Relaxed point defects in ErBiO3 (Ibca)

Each is one defect in a periodic cell, named by the atoms that it adds and removes. Nearby atoms may have rearranged, and its site needn't be the most stable one. Unless it was free, the lattice is the bulk crystal's, which may come from another functional.

O in place of one Er atom (Bi16Er15O49, charge +1), loosely relaxed in r2SCAN:
80
Lattice="0 10.7274 0 10.7322 0 0 0 0 -10.9105" pbc="T T T"
Bi 2.668 5.111 -10.903
Bi 8.071 5.704 -10.89
Bi 8.043 0.384 -10.744
Bi 5.366 2.783 -10.641
Bi 0.001 8.102 -10.595
O 4.027 1.199 -9.982
O 4.313 4.785 -9.658
O 1.633 6.699 -9.625
O 9.01 9.482 -9.591
O 9.578 1.593 -9.481
O 7.236 4.188 -9.495
O 6.575 7.037 -9.525
O 4.154 9.114 -9.424
O 1.115 3.813 -9.29
O 9.432 6.607 -9.211
O 6.722 1.173 -9.051
O 1.194 9.511 -9.12
Er 4.957 0.082 -8.225
Er 8.101 2.72 -8.16
Er 5.751 5.42 -8.21
Er 2.645 8.083 -8.159
Er 7.993 8.092 -8.176
O 1.59 3.089 -8.134
Er 0.266 5.549 -8.132
Er 10.365 10.672 -8.114
O 6.512 9.522 -7.235
O 1.771 4.104 -7.064
O 9.48 4.27 -7.115
O 4.09 6.587 -7.111
O 6.483 3.727 -6.851
O 1.132 7.028 -6.796
O 9.492 9.038 -6.828
O 1.134 0.586 -6.688
O 7 6.694 -6.728
O 4.133 1.389 -6.6
O 9.14 1.378 -6.615
O 3.575 9.471 -6.625
Bi 0.031 2.664 -5.821
Bi 5.382 8.091 -5.835
Bi 8.02 5.043 -5.466
Bi 2.728 0.3 -5.42
Bi 2.753 5.69 -5.385
Bi 8.03 10.41 -5.38
Bi 5.388 2.661 -5.135
Bi 0.005 8.096 -5.134
O 9.128 6.711 -4.272
O 1.351 1.529 -4.167
O 9.52 3.668 -4.155
O 3.764 4.029 -4.197
O 1.896 9.545 -4.157
O 7.037 1.256 -4.115
O 4.111 6.867 -4.096
O 6.578 9.11 -4.022
O 4.063 0.984 -3.833
O 6.637 4.18 -3.65
O 1.292 6.572 -3.73
O 9.436 9.656 -3.707
Er 10.356 5.353 -2.813
Er 2.703 2.659 -2.747
Er 8.02 2.688 -2.73
Er 5.007 5.327 -2.706
Er 2.684 8.036 -2.697
Er 8.068 8.056 -2.695
Er 0.415 10.725 -2.741
Er 5.756 10.69 -2.663
O 1.129 3.961 -2.086
O 9.583 1.282 -1.759
O 6.582 6.599 -1.789
O 4.083 9.561 -1.689
O 9.598 6.961 -1.453
O 1.128 9.063 -1.497
O 6.472 1.668 -1.404
O 4.155 3.696 -1.417
O 1.699 1.253 -1.334
O 9.074 4.076 -1.315
O 3.659 6.619 -1.266
O 7.03 9.42 -1.224
Bi 10.727 2.669 -0.507
Bi 5.399 8.016 -0.316
Bi 2.741 10.423 -0.007

O in place of one Er atom (Bi16Er15O49, charge +3), loosely relaxed in r2SCAN:
80
Lattice="0 10.7274 0 10.7322 0 0 0 0 -10.9105" pbc="T T T"
Bi 2.714 5.048 -10.893
Bi 8.066 0.369 -10.817
Bi 5.4 2.737 -10.578
Bi 10.721 8.078 -10.539
O 4.034 1.272 -10.084
O 7.001 3.945 -9.83
O 4.345 4.36 -9.572
O 1.668 6.656 -9.628
O 9.002 9.468 -9.61
O 9.572 1.592 -9.488
O 6.524 6.957 -9.516
O 4.135 9.117 -9.436
O 1.177 3.802 -9.299
O 6.574 1.298 -9.167
O 9.458 6.638 -9.173
O 1.173 9.488 -9.122
Er 4.919 0.073 -8.216
Er 8.094 2.716 -8.181
O 1.733 3.076 -8.161
Er 5.679 5.412 -8.169
Er 2.625 8.078 -8.153
Er 7.968 8.071 -8.188
Er 0.284 5.524 -8.14
Er 10.34 10.654 -8.12
O 6.507 9.583 -7.274
O 9.467 4.224 -7.215
O 4.061 6.547 -7.148
O 1.742 4.031 -7.017
O 6.529 3.767 -6.913
O 1.143 6.991 -6.782
O 9.441 9.052 -6.816
O 9.04 1.351 -6.681
O 6.97 6.694 -6.711
O 1.081 0.577 -6.643
O 4.117 1.388 -6.583
O 3.543 9.487 -6.627
Bi 0.014 2.631 -5.857
Bi 5.359 8.108 -5.828
Bi 8.045 5.055 -5.499
Bi 2.719 0.324 -5.404
Bi 2.746 5.701 -5.364
Bi 8 10.419 -5.416
Bi 5.377 2.665 -5.116
Bi 0 8.111 -5.141
O 9.153 6.726 -4.272
O 7.007 1.279 -4.052
O 1.368 1.595 -4.147
O 9.585 3.671 -4.131
O 3.78 4.042 -4.121
O 4.148 6.889 -4.102
O 1.91 9.578 -4.134
O 6.499 9.103 -4.019
O 4.069 1.045 -3.819
O 6.674 4.217 -3.702
O 1.317 6.605 -3.712
O 9.447 9.66 -3.717
Er 8.056 2.737 -2.751
Er 10.403 5.366 -2.812
Er 0.408 0.02 -2.745
Er 2.724 2.675 -2.696
Er 5.066 5.343 -2.7
Er 2.711 8.042 -2.694
Er 8.076 8.085 -2.739
Er 5.731 10.708 -2.659
O 1.252 4.091 -1.912
O 9.544 1.269 -1.717
O 6.663 6.567 -1.733
O 4.06 9.604 -1.667
O 1.194 9.136 -1.451
O 9.54 6.946 -1.446
O 1.658 1.284 -1.32
O 6.456 1.779 -1.279
O 4.326 3.65 -1.335
O 9.106 4.102 -1.34
O 7.047 9.47 -1.276
O 3.748 6.625 -1.233
Bi 10.712 2.668 -0.438
Bi 5.39 8.06 -0.274
Bi 8.084 5.726 -0.097
Bi 2.675 10.42 -0.058

O in place of one Er atom (Bi16Er15O49, charge -1), loosely relaxed in r2SCAN:
80
Lattice="0 10.7274 0 10.7322 0 0 0 0 -10.9105" pbc="T T T"
Bi 8.012 5.65 -10.882
Bi 8.075 0.355 -10.83
Bi 5.381 2.669 -10.614
Bi 10.597 8.065 -10.557
O 8.799 9.178 -9.898
O 3.739 1.262 -9.766
O 9.3 1.995 -9.747
O 1.166 3.801 -9.584
O 6.978 4.098 -9.594
O 1.72 6.677 -9.578
O 6.473 6.888 -9.56
O 4.183 9.025 -9.463
O 9.459 6.47 -9.253
O 4.047 4.187 -9.231
O 6.601 1.173 -9.129
O 1.324 9.74 -8.715
Er 2.698 2.697 -8.293
Er 8.017 2.664 -8.173
Er 5.665 5.337 -8.19
Er 0.398 5.36 -8.202
Er 7.98 8.033 -8.212
Er 4.949 10.714 -8.203
Er 2.708 7.997 -8.099
O 1.283 1.09 -7.596
O 0.717 10.478 -7.625
O 6.585 9.528 -7.283
O 9.467 4.248 -7.159
O 4.045 6.481 -7.133
O 4.199 1.676 -6.941
O 6.513 3.802 -6.827
O 1.73 4.047 -6.837
O 6.954 6.594 -6.795
O 1.156 6.927 -6.823
O 3.742 9.434 -6.651
O 9.24 8.649 -6.61
O 8.838 1.529 -6.479
Bi 10.612 2.679 -5.823
Bi 5.374 8.04 -5.779
Bi 8.071 10.356 -5.556
Bi 8.022 5.069 -5.505
Bi 2.669 0.34 -5.418
Bi 2.656 5.649 -5.449
Bi 5.416 2.643 -5.149
Bi 10.691 8.054 -5.118
O 3.799 4.027 -4.236
O 9.154 6.68 -4.157
O 7.042 1.227 -4.106
O 1.145 1.646 -4.07
O 9.616 3.717 -4.121
O 4.18 6.964 -4.059
O 6.544 9.074 -4.071
O 1.852 9.528 -4.088
O 4.074 1.083 -3.834
O 9.495 9.585 -3.753
O 6.67 4.158 -3.698
O 1.302 6.548 -3.598
Er 8.075 2.626 -2.757
Er 2.691 2.692 -2.768
Er 0.412 10.726 -2.753
Er 5.765 0.001 -2.737
Er 5.036 5.366 -2.745
Er 10.399 5.365 -2.729
Er 2.672 8.031 -2.717
Er 8.065 8.099 -2.726
O 1.316 4.179 -1.86
O 9.51 1.156 -1.756
O 6.668 6.572 -1.807
O 4.061 9.655 -1.634
O 1.875 1.184 -1.404
O 6.554 1.654 -1.414
O 4.196 3.757 -1.429
O 1.114 9.074 -1.43
O 7.039 9.5 -1.377
O 9.155 4.042 -1.291
O 3.799 6.7 -1.252
O 9.608 7.024 -1.327
Bi 10.691 2.662 -0.362
Bi 5.404 8.072 -0.332
Bi 2.651 10.38 -0.07
Bi 2.66 5.064 -0.034

O in place of one Er atom (Bi16Er15O49, charge -3), loosely relaxed in r2SCAN:
80
Lattice="0 10.7274 0 10.7322 0 0 0 0 -10.9105" pbc="T T T"
Bi 2.623 5.095 -10.896
Bi 2.706 10.399 -10.889
Bi 5.308 2.748 -10.571
Bi 0.005 8.05 -10.606
O 3.946 1.151 -9.814
O 0.958 4 -9.761
O 1.691 6.704 -9.661
O 9.019 9.354 -9.664
O 7.124 4.112 -9.612
O 9.61 1.595 -9.454
O 4.221 4.607 -9.547
O 6.53 6.938 -9.541
O 4.139 8.981 -9.543
O 6.748 1.087 -9.253
O 9.488 6.473 -9.247
O 1.168 9.509 -9.129
Er 5.086 10.653 -8.299
Er 8.031 2.661 -8.23
Er 0.317 5.322 -8.217
Er 5.713 5.358 -8.22
Er 8.061 7.916 -8.227
Er 2.599 8.042 -8.171
Er 10.243 10.608 -8.14
O 6.573 9.296 -7.519
O 9.437 4.174 -7.19
O 4.117 6.599 -7.189
O 6.537 3.727 -6.88
O 1.104 6.937 -6.923
O 9.435 8.966 -6.864
O 8.861 1.219 -6.806
O 3.607 9.481 -6.821
O 0.911 0.593 -6.672
O 1.392 3.88 -6.654
O 6.992 6.614 -6.732
O 2.842 3.522 -6.631
O 5.657 0.842 -6.402
Bi 5.281 8.037 -5.912
Bi 10.626 2.45 -5.724
Bi 7.536 10.548 -5.706
Bi 2.714 0.403 -5.499
Bi 8.035 4.993 -5.514
Bi 2.689 5.606 -5.412
Bi 10.655 8.155 -5.162
Bi 5.36 2.628 -5.096
O 9.111 6.729 -4.313
O 4.162 6.959 -4.167
O 1.912 9.615 -4.21
O 7.016 1.407 -4.14
O 1.24 1.645 -4.067
O 9.53 3.785 -4.052
O 3.557 4.23 -3.958
O 6.446 9.166 -3.996
O 6.563 4.157 -3.726
O 1.287 6.602 -3.658
O 9.569 9.508 -3.675
O 4.185 1.291 -3.559
Er 0.404 0.017 -2.754
Er 10.375 5.403 -2.787
Er 2.706 8.085 -2.781
Er 8.056 8.126 -2.809
Er 5.745 0.057 -2.665
Er 2.698 2.696 -2.69
Er 8.063 2.722 -2.707
Er 4.973 5.368 -2.72
O 9.486 1.21 -1.937
O 1.139 4.082 -1.88
O 6.642 6.582 -1.857
O 4.111 9.613 -1.695
O 9.541 7.001 -1.469
O 1.169 9.073 -1.487
O 4.232 3.71 -1.392
O 1.709 1.263 -1.273
O 6.588 1.668 -1.345
O 9.055 4.101 -1.273
O 3.758 6.735 -1.336
O 7.087 9.474 -1.287
Bi 0.029 2.725 -0.389
Bi 5.38 8.045 -0.379
Bi 8.037 5.713 -0.054
Bi 8.113 0.368 -0.021

O in place of one Er atom (Bi16Er15O49, charge -5), loosely relaxed in r2SCAN:
80
Lattice="0 10.7274 0 10.7322 0 0 0 0 -10.9105" pbc="T T T"
Bi 2.629 5.033 -10.887
Bi 5.352 2.794 -10.679
Bi 0.041 8.079 -10.595
O 3.991 1.251 -9.973
O 0.603 4.141 -9.816
O 1.681 6.725 -9.677
O 9.047 9.446 -9.682
O 7.242 4.142 -9.625
O 4.344 4.52 -9.564
O 6.608 7.018 -9.626
O 4.201 9.083 -9.576
O 9.572 1.625 -9.48
O 6.686 1.235 -9.169
O 9.45 6.625 -9.205
O 1.192 9.51 -9.187
Er 5.031 0.068 -8.295
Er 5.815 5.393 -8.28
Er 8.068 2.695 -8.183
Er 0.295 5.415 -8.182
Er 2.688 8.046 -8.234
Er 8.038 8.067 -8.244
Er 10.33 10.705 -8.156
O 4.202 6.62 -7.375
O 6.591 9.531 -7.322
O 9.382 4.343 -7.112
O 1.611 4.139 -6.95
O 1.154 0.745 -6.932
O 6.531 3.776 -6.944
O 1.176 7.048 -6.894
O 9.512 9.051 -6.912
O 8.903 1.203 -6.79
O 7.062 6.693 -6.8
O 3.646 9.406 -6.814
O 4.516 1.359 -6.702
Bi 5.284 7.982 -5.893
Bi 0.184 2.787 -5.774
Bi 2.732 0.297 -5.559
Bi 7.975 4.987 -5.468
Bi 2.511 5.468 -5.467
Bi 8.015 10.323 -5.548
Bi 5.413 2.581 -5.091
Bi 0.064 8.049 -5.104
O 3.887 4.1 -4.293
O 1.197 4.155 -4.338
O 9.118 6.598 -4.272
O 7.093 1.179 -4.174
O 9.358 3.611 -4.176
O 1.736 9.422 -4.215
O 1.114 1.502 -4.129
O 4.257 7.013 -4.025
O 6.527 9.034 -4.03
O 9.498 9.486 -3.725
O 4.212 1.314 -3.621
O 1.236 6.707 -3.641
O 6.643 4.113 -3.477
Er 2.55 2.809 -2.941
Er 10.477 5.198 -2.938
Er 2.72 8.042 -2.766
Er 8.092 7.992 -2.776
Er 0.398 10.702 -2.773
Er 5.755 10.706 -2.752
Er 8.048 2.597 -2.745
Er 5.003 5.337 -2.75
O 9.448 1.039 -1.811
O 6.648 6.53 -1.777
O 1.214 4.122 -1.689
O 4.097 9.6 -1.749
O 1.802 1.252 -1.479
O 4.093 3.743 -1.488
O 9.623 6.915 -1.514
O 6.543 1.541 -1.433
O 1.204 9.098 -1.449
O 9.146 3.956 -1.314
O 3.654 6.632 -1.275
O 7.086 9.39 -1.279
Bi 0.029 2.688 -0.351
Bi 5.389 8.013 -0.379
Bi 8.177 5.683 -0.068
Bi 2.729 10.47 -0.109
Bi 8.063 0.361 -0.011

O in place of one Er atom (Bi16Er15O49, charge +2, atomic moments summing to 0.9 μB), loosely relaxed in r2SCAN:
80
Lattice="0 10.7274 0 10.7322 0 0 0 0 -10.9105" pbc="T T T"
Bi 8.061 5.711 -10.885
Bi 2.728 10.427 -10.905
Bi 8.04 0.392 -10.722
Bi 5.358 2.779 -10.647
Bi 10.72 8.102 -10.591
O 4.031 1.194 -9.994
O 4.32 4.837 -9.691
O 1.623 6.653 -9.635
O 8.996 9.483 -9.586
O 9.578 1.589 -9.455
O 7.243 4.185 -9.477
O 6.57 7.047 -9.516
O 4.129 9.104 -9.423
O 1.331 3.665 -9.255
O 9.438 6.591 -9.196
O 1.175 9.482 -9.086
O 6.728 1.158 -9.048
Er 4.948 0.073 -8.229
O 2.127 3.184 -8.236
Er 5.742 5.423 -8.209
Er 0.256 5.528 -8.176
Er 2.632 8.056 -8.16
Er 7.984 8.096 -8.166
Er 8.098 2.714 -8.146
Er 10.368 10.669 -8.104
O 6.484 9.5 -7.251
O 1.908 3.93 -7.113
O 9.523 4.246 -7.146
O 4.073 6.58 -7.099
O 6.486 3.726 -6.842
O 1.064 6.957 -6.816
O 9.486 9.05 -6.814
O 1.138 0.706 -6.731
O 6.989 6.691 -6.716
O 4.152 1.389 -6.605
O 3.535 9.473 -6.641
O 9.157 1.399 -6.546
Bi 0.005 2.668 -5.764
Bi 5.37 8.092 -5.85
Bi 8.02 5.041 -5.475
Bi 2.708 0.318 -5.442
Bi 2.743 5.713 -5.325
Bi 7.997 10.402 -5.348
Bi 5.378 2.659 -5.141
Bi 10.704 8.08 -5.149
O 9.111 6.709 -4.263
O 1.299 1.535 -4.165
O 3.745 4.039 -4.192
O 1.863 9.559 -4.179
O 7.014 1.257 -4.097
O 9.515 3.652 -4.139
O 4.106 6.877 -4.086
O 6.561 9.122 -4.012
O 4.027 0.992 -3.835
O 6.649 4.204 -3.685
O 1.29 6.568 -3.72
O 9.41 9.667 -3.708
Er 10.338 5.364 -2.8
Er 2.696 2.65 -2.746
Er 7.999 2.699 -2.722
Er 5.019 5.336 -2.722
Er 2.675 8.067 -2.708
Er 8.042 8.059 -2.681
Er 0.399 10.72 -2.741
Er 5.722 10.705 -2.649
O 1.113 3.957 -2.087
O 9.585 1.309 -1.771
O 6.575 6.6 -1.78
O 4.051 9.585 -1.673
O 1.111 9.06 -1.498
O 6.445 1.687 -1.403
O 4.152 3.708 -1.425
O 9.588 6.973 -1.444
O 1.676 1.261 -1.328
O 9.061 4.09 -1.315
O 3.642 6.624 -1.292
O 6.995 9.426 -1.209
Bi 10.724 2.677 -0.545
Bi 5.39 8.027 -0.296
Bi 2.694 5.122 -0.058

O in place of one Er atom (Bi16Er15O49, charge +4, atomic moments summing to 0.9 μB), loosely relaxed in r2SCAN:
80
Lattice="0 10.7274 0 10.7322 0 0 0 0 -10.9105" pbc="T T T"
Bi 8.058 0.363 -10.785
Bi 5.403 2.746 -10.576
Bi 10.719 8.082 -10.537
O 4.03 1.293 -10.064
O 7.015 3.932 -9.83
O 4.351 4.398 -9.605
O 1.668 6.616 -9.625
O 8.998 9.465 -9.605
O 9.567 1.579 -9.474
O 6.525 6.967 -9.509
O 4.125 9.121 -9.442
O 1.307 3.666 -9.257
O 6.59 1.273 -9.169
O 9.468 6.64 -9.161
O 1.157 9.46 -9.102
Er 4.915 0.07 -8.219
Er 8.094 2.71 -8.177
O 2.088 3.156 -8.232
Er 5.672 5.414 -8.168
Er 0.269 5.532 -8.169
Er 7.965 8.076 -8.185
Er 2.622 8.062 -8.15
Er 10.343 10.648 -8.115
O 6.487 9.559 -7.275
O 9.504 4.203 -7.242
O 1.853 3.884 -7.094
O 4.061 6.553 -7.148
O 6.539 3.771 -6.912
O 1.093 6.951 -6.79
O 9.433 9.059 -6.8
O 1.093 0.668 -6.692
O 6.967 6.692 -6.705
O 4.124 1.398 -6.587
O 9.084 1.387 -6.612
O 3.521 9.491 -6.639
Bi 10.719 2.618 -5.795
Bi 5.357 8.111 -5.847
Bi 8.033 5.061 -5.511
Bi 2.702 0.333 -5.421
Bi 7.983 10.425 -5.364
Bi 2.753 5.713 -5.298
Bi 10.709 8.109 -5.168
Bi 5.369 2.677 -5.135
O 9.15 6.726 -4.268
O 1.329 1.589 -4.148
O 9.577 3.648 -4.131
O 3.774 4.046 -4.106
O 4.137 6.896 -4.091
O 1.894 9.591 -4.135
O 6.976 1.283 -4.044
O 6.506 9.116 -4.02
O 4.046 1.051 -3.825
O 6.683 4.242 -3.731
O 1.326 6.592 -3.718
O 9.406 9.674 -3.713
Er 8.035 2.743 -2.756
Er 10.391 5.371 -2.808
Er 0.388 0.013 -2.747
Er 2.709 2.667 -2.701
Er 5.073 5.348 -2.709
Er 2.695 8.07 -2.691
Er 8.055 8.081 -2.718
Er 5.711 10.71 -2.645
O 1.239 4.09 -1.913
O 9.543 1.299 -1.72
O 6.661 6.555 -1.718
O 4.036 9.617 -1.652
O 9.087 4.118 -1.366
O 9.536 6.952 -1.439
O 1.183 9.14 -1.441
O 1.623 1.292 -1.319
O 6.447 1.783 -1.277
O 4.316 3.659 -1.34
O 3.722 6.613 -1.247
O 7.006 9.458 -1.249
Bi 10.689 2.672 -0.48
Bi 5.393 8.059 -0.246
Bi 8.089 5.731 -0.106
Bi 2.73 5.065 -0.046
Bi 2.667 10.431 -0.045

O in place of one Er atom (Bi16Er15O49, charge -2, atomic moments summing to 0.9 μB), loosely relaxed in r2SCAN:
80
Lattice="0 10.7274 0 10.7322 0 0 0 0 -10.9105" pbc="T T T"
Bi 8.107 0.355 -10.901
Bi 2.614 5.105 -10.893
Bi 2.703 10.421 -10.887
Bi 5.317 2.76 -10.594
Bi 10.727 8.071 -10.626
O 3.975 1.161 -9.847
O 0.944 4.024 -9.777
O 1.676 6.726 -9.677
O 7.149 4.113 -9.572
O 9.013 9.366 -9.645
O 4.204 4.598 -9.533
O 6.521 6.924 -9.544
O 4.125 8.995 -9.548
O 9.607 1.577 -9.408
O 9.473 6.48 -9.274
O 6.76 1.091 -9.219
O 1.156 9.515 -9.11
Er 0.3 5.373 -8.254
Er 5.083 10.66 -8.298
Er 8.046 2.66 -8.206
Er 5.709 5.347 -8.213
Er 8.046 7.918 -8.236
Er 2.591 8.054 -8.172
Er 10.265 10.607 -8.129
O 6.541 9.274 -7.508
O 9.498 4.187 -7.183
O 4.108 6.61 -7.179
O 2.983 3.508 -6.875
O 6.552 3.725 -6.858
O 1.637 3.78 -6.913
O 1.103 6.927 -6.917
O 9.41 8.978 -6.86
O 3.61 9.486 -6.808
O 6.99 6.6 -6.743
O 0.916 0.582 -6.641
O 8.96 1.333 -6.636
O 5.684 0.838 -6.399
Bi 5.289 8.037 -5.948
Bi 10.672 2.484 -5.758
Bi 7.529 10.555 -5.654
Bi 2.712 0.361 -5.468
Bi 8.03 4.984 -5.525
Bi 2.651 5.722 -5.319
Bi 10.598 8.183 -5.173
Bi 5.379 2.623 -5.09
O 9.118 6.719 -4.303
O 4.105 6.956 -4.172
O 1.909 9.602 -4.187
O 6.992 1.387 -4.116
O 1.209 1.632 -4.066
O 9.536 3.709 -4.092
O 3.526 4.208 -4.01
O 6.47 9.2 -4.01
O 6.568 4.156 -3.736
O 1.297 6.581 -3.661
O 9.535 9.518 -3.692
O 4.173 1.279 -3.551
Er 0.375 0.023 -2.753
Er 10.352 5.38 -2.787
Er 8.042 8.117 -2.791
Er 2.685 2.688 -2.69
Er 8.066 2.7 -2.706
Er 4.966 5.36 -2.728
Er 2.687 8.103 -2.736
Er 5.734 0.054 -2.639
O 9.47 1.199 -1.913
O 1.119 4.072 -1.878
O 6.629 6.577 -1.873
O 4.089 9.616 -1.667
O 9.538 6.984 -1.463
O 1.15 9.083 -1.478
O 4.224 3.708 -1.406
O 1.689 1.27 -1.275
O 6.582 1.665 -1.33
O 9.049 4.1 -1.299
O 3.758 6.731 -1.344
O 7.073 9.46 -1.264
Bi 0.024 2.73 -0.382
Bi 5.367 8.025 -0.348
Bi 8.029 5.692 -0.057

O in place of one Er atom (Bi16Er15O49, charge -4, atomic moments summing to 0.9 μB), loosely relaxed in r2SCAN:
80
Lattice="0 10.7274 0 10.7322 0 0 0 0 -10.9105" pbc="T T T"
Bi 2.628 5.048 -10.873
Bi 5.35 2.793 -10.685
Bi 0.034 8.081 -10.615
O 3.991 1.254 -9.993
O 0.656 4.14 -9.812
O 1.67 6.737 -9.668
O 9.039 9.456 -9.684
O 7.251 4.153 -9.591
O 4.322 4.497 -9.55
O 6.595 6.999 -9.625
O 9.565 1.625 -9.476
O 4.185 9.123 -9.544
O 9.439 6.627 -9.233
O 1.182 9.516 -9.201
O 6.65 1.258 -9.129
Er 4.998 0.082 -8.288
Er 5.799 5.387 -8.272
Er 8.067 2.684 -8.174
Er 0.288 5.431 -8.189
Er 2.671 8.069 -8.217
Er 8.013 8.073 -8.249
Er 10.325 10.692 -8.154
O 4.192 6.641 -7.378
O 6.568 9.547 -7.315
O 9.39 4.337 -7.097
O 1.595 4.152 -6.952
O 1.167 0.665 -6.88
O 6.515 3.763 -6.91
O 1.165 7.035 -6.885
O 9.496 9.029 -6.916
O 8.923 1.196 -6.781
O 7.051 6.689 -6.802
O 4.33 1.385 -6.678
O 3.623 9.423 -6.744
Bi 5.29 7.973 -5.879
Bi 0.192 2.812 -5.77
Bi 2.732 0.297 -5.515
Bi 7.994 5.008 -5.476
Bi 2.513 5.469 -5.463
Bi 8.022 10.332 -5.549
Bi 5.416 2.61 -5.112
Bi 0.069 8.068 -5.125
O 3.896 4.071 -4.295
O 1.201 4.152 -4.314
O 9.168 6.627 -4.316
O 7.078 1.174 -4.181
O 1.212 1.47 -4.176
O 9.37 3.616 -4.175
O 1.841 9.467 -4.21
O 4.268 6.984 -4.034
O 6.545 9.021 -4.033
O 4.142 1.197 -3.76
O 1.256 6.723 -3.655
O 9.517 9.504 -3.738
O 6.631 4.082 -3.509
Er 2.546 2.827 -2.924
Er 10.482 5.214 -2.928
Er 8.048 2.584 -2.755
Er 2.756 8.032 -2.759
Er 8.112 8.006 -2.783
Er 0.408 10.702 -2.764
Er 5.769 10.677 -2.767
Er 5.02 5.336 -2.749
O 9.444 1.023 -1.802
O 6.65 6.552 -1.79
O 1.214 4.124 -1.687
O 4.111 9.606 -1.733
O 1.79 1.264 -1.488
O 6.52 1.535 -1.454
O 4.095 3.721 -1.503
O 9.624 6.899 -1.519
O 1.211 9.099 -1.475
O 9.14 3.949 -1.314
O 3.707 6.65 -1.268
O 7.11 9.402 -1.299
Bi 5.408 8.01 -0.37
Bi 0.026 2.694 -0.342
Bi 8.168 5.668 -0.062
Bi 2.733 10.475 -0.114
Bi 8.051 0.355 -0.011

O in place of one Bi atom (Bi15Er16O49, charge +1), loosely relaxed in r2SCAN:
80
Lattice="0 10.7274 0 10.7322 0 0 0 0 -10.9105" pbc="T T T"
Bi 7.978 0.366 -10.735
Bi 5.298 2.75 -10.505
Bi 10.675 8.092 -10.525
O 1.566 6.746 -9.752
O 3.545 1.164 -9.669
O 6.956 4.09 -9.697
O 4.009 9.174 -9.653
O 9.307 1.54 -9.62
O 8.824 9.545 -9.591
O 1.264 3.867 -9.436
O 6.442 7.053 -9.41
O 6.586 1.041 -9.251
O 1.318 9.776 -9.335
O 4.173 4.033 -9.051
O 9.482 6.671 -9.065
Er 10.308 0.093 -8.21
Er 2.586 2.676 -8.194
Er 8.069 2.777 -8.197
Er 0.347 5.37 -8.196
Er 5.716 5.373 -8.157
Er 2.652 8.002 -8.178
Er 4.928 10.7 -8.162
Er 7.998 8.069 -8.132
O 9.5 4.144 -7.259
O 1.204 1.175 -7.168
O 4.113 6.611 -7.228
O 6.576 9.595 -7.139
O 4.206 1.597 -6.909
O 6.608 3.798 -6.857
O 1.226 6.959 -6.904
O 9.562 9.185 -6.897
O 9.005 1.316 -6.791
O 3.645 9.425 -6.811
O 6.976 6.711 -6.65
O 1.643 4.038 -6.641
Bi 0.002 2.687 -5.778
Bi 5.345 8.083 -5.789
Bi 2.719 0.377 -5.427
Bi 8.083 5.1 -5.422
Bi 2.682 5.686 -5.424
Bi 8.07 10.448 -5.449
Bi 5.373 2.712 -5.103
Bi 0.019 8.073 -5.087
O 7.016 1.369 -4.132
O 9.624 3.816 -4.057
O 3.722 4.096 -4.12
O 9.083 6.745 -4.104
O 1.769 9.434 -4.123
O 1.282 1.642 -4.029
O 4.237 6.981 -4.038
O 6.587 9.187 -3.885
O 6.659 4.261 -3.784
O 9.605 9.56 -3.8
O 4.182 1.205 -3.705
O 1.301 6.601 -3.724
Er 5.801 0.093 -2.667
Er 2.7 2.726 -2.651
Er 8.113 2.829 -2.741
Er 5.046 5.396 -2.699
Er 10.418 5.351 -2.652
Er 2.757 7.974 -2.72
Er 8.181 8.189 -2.661
Er 0.571 10.712 -2.701
O 9.627 1.3 -2.186
O 1.434 4.352 -1.802
O 6.713 6.634 -1.719
O 4.119 9.712 -1.547
O 9.466 0.084 -1.371
O 4.328 3.726 -1.384
O 8.875 4.316 -1.433
O 9.684 7.068 -1.353
O 2 1.087 -1.302
O 3.794 6.669 -1.283
O 6.898 1.58 -1.234
O 1.438 9.08 -1.212
O 7.054 9.56 -1.045
Bi 5.407 8.016 -0.312
Bi 8.08 5.715 -0.053
Bi 2.524 4.974 -0.008
Bi 2.713 10.374 -0.003

O in place of one Bi atom (Bi15Er16O49, charge +3), loosely relaxed in r2SCAN:
80
Lattice="0 10.7274 0 10.7322 0 0 0 0 -10.9105" pbc="T T T"
Bi 8.052 5.784 -10.901
Bi 7.971 0.358 -10.72
Bi 0.004 8.137 -10.562
Bi 5.311 2.764 -10.515
O 3.604 1.199 -9.722
O 7.109 4.213 -9.746
O 1.538 6.757 -9.742
O 3.993 9.19 -9.653
O 9.311 1.528 -9.613
O 6.68 6.914 -9.607
O 8.86 9.53 -9.605
O 1.321 3.856 -9.429
O 1.317 9.802 -9.359
O 9.369 6.44 -9.332
O 6.599 1.083 -9.239
O 4.238 4.027 -9.029
Er 10.325 0.109 -8.205
Er 2.629 2.68 -8.17
Er 8.116 2.788 -8.178
Er 0.353 5.317 -8.216
Er 2.638 8.01 -8.17
Er 4.941 10.71 -8.168
Er 5.767 5.362 -8.148
Er 8.033 8.109 -8.111
O 4.169 6.66 -7.304
O 6.572 9.52 -7.258
O 9.511 4.165 -7.209
O 1.212 1.196 -7.137
O 4.219 1.585 -6.888
O 6.621 3.798 -6.882
O 1.192 6.947 -6.924
O 9.589 9.15 -6.932
O 9.024 1.316 -6.767
O 3.649 9.427 -6.804
O 7.017 6.703 -6.703
O 1.646 4.038 -6.64
Bi 5.34 8.067 -5.832
Bi 0.02 2.689 -5.741
Bi 2.724 0.369 -5.426
Bi 8.086 5.102 -5.395
Bi 2.677 5.671 -5.413
Bi 8.055 10.47 -5.424
Bi 5.365 2.708 -5.096
Bi 0.017 8.056 -5.11
O 7.049 1.378 -4.113
O 3.698 4.105 -4.109
O 4.25 6.971 -4.058
O 1.729 9.423 -4.138
O 1.273 1.637 -4.027
O 9.606 3.841 -3.955
O 9.079 6.761 -4.048
O 6.582 9.194 -3.861
O 6.648 4.263 -3.757
O 9.562 9.59 -3.842
O 4.192 1.234 -3.698
O 1.296 6.572 -3.728
Er 2.759 7.978 -2.761
Er 5.791 0.111 -2.658
Er 8.078 2.846 -2.693
Er 5.024 5.368 -2.694
Er 8.169 8.264 -2.666
Er 0.544 10.719 -2.716
Er 2.668 2.73 -2.649
Er 10.406 5.377 -2.623
O 9.592 1.293 -2.189
O 1.413 4.367 -1.767
O 6.736 6.549 -1.546
O 4.106 9.692 -1.546
O 9.392 0.058 -1.418
O 4.295 3.701 -1.372
O 1.978 1.067 -1.321
O 8.811 4.382 -1.284
O 3.802 6.691 -1.317
O 6.874 1.575 -1.217
O 9.494 7.022 -1.214
O 1.41 9.049 -1.225
O 7.002 9.55 -1.026
Bi 5.339 8.051 -0.326
Bi 2.526 4.987 -0.006
Bi 2.705 10.394 -0.012
